Computed properties of SrZrWO6 (P312)

This crystal was built from SrZrTeO6 (P312; itself a constructed crystal) by replacing Te by W.

Method
We optimised the atoms and lattice with plane-wave HSE06 in VASP, keeping the symmetry. We then ran RPA@r2SCAN (VASP) on the result. For comparison we relaxed it with r2SCAN (VASP).

Computing times, on virtual CPUs of a shared Intel Xeon server
Method | k-points | One run
HSE06 (VASP) | 3×3×3 | 6.9 min on 6 CPUs
r2SCAN (VASP) | 6×6×5 | 2.1 min on 1 CPU
SCAN (VASP) | 6×6×5 | 3.7 min on 1 CPU
TASK (VASP) | 6×6×5 | 2 min on 1 CPU
DD-r2SCANH (VASP) | 3×3×3 | 5.5 min on 4 CPUs
RPA@r2SCAN (VASP) | n/a | 52 min on 16 CPUs
One run is the wall time to compute the 9-atom cell from scratch, at fixed geometry with those k-points, plus any analysis of its bands, orbitals and charges, which differs between methods. One run of DD-r2SCANH (VASP) leaves out the run for its permittivity. Semilocal runs correct the energies, forces and stresses of HSE06 (VASP) for a coarse k-mesh, and a single run's time leaves them out. The RPA's time for a cell covers about twenty starts of its program, on the primitive cell and several k-meshes, which count as one run.

Spin-orbit coupling is left out of the properties listed below, though the crystal holds W. The RPA's numerical error is about 5 meV per atom in a crystal with a clear gap and 15 in one without, or at times three times that, so it doesn't resolve smaller differences. The HSE06 k-mesh is coarse, which can put its gap about 0.05 eV off.

Structure
data_SrZrWO6
_symmetry_space_group_name_H-M 'P312'
_symmetry_Int_Tables_number 149
_cell_length_a 5.37
_cell_length_b 5.37
_cell_length_c 5.3
_cell_angle_alpha 90
_cell_angle_beta 90
_cell_angle_gamma 120
loop_
_atom_site_label
_atom_site_fract_x
_atom_site_fract_y
_atom_site_fract_z
O1 0.6332 0.0227 0.2956
Sr1 0 0 0
Zr1 0.3333 0.6667 0.5
W1 0.6667 0.3333 0.5

Properties
Property | HSE06 | r2SCAN | RPA@r2SCAN
Band gap (eV) | 5.08 | 3.93 | n/a
Formation energy (eV/atom) | −2.934 | −3.099 | −2.985
Volume per atom (Å³) | 14.71 | 14.70 | n/a
Harmonic-mean electron mass (m_e) | n/a | 2.316 | n/a

In HSE06 the gap is nearly direct; the conduction edge is mainly W d. TASK in the program VASP disagrees on the harmonic-mean electron mass, giving 3.018 m_e.

Stability
At 0 K, the machine-learned potential PET-OMat-S finds no imaginary vibration in a supercell of 72 atoms.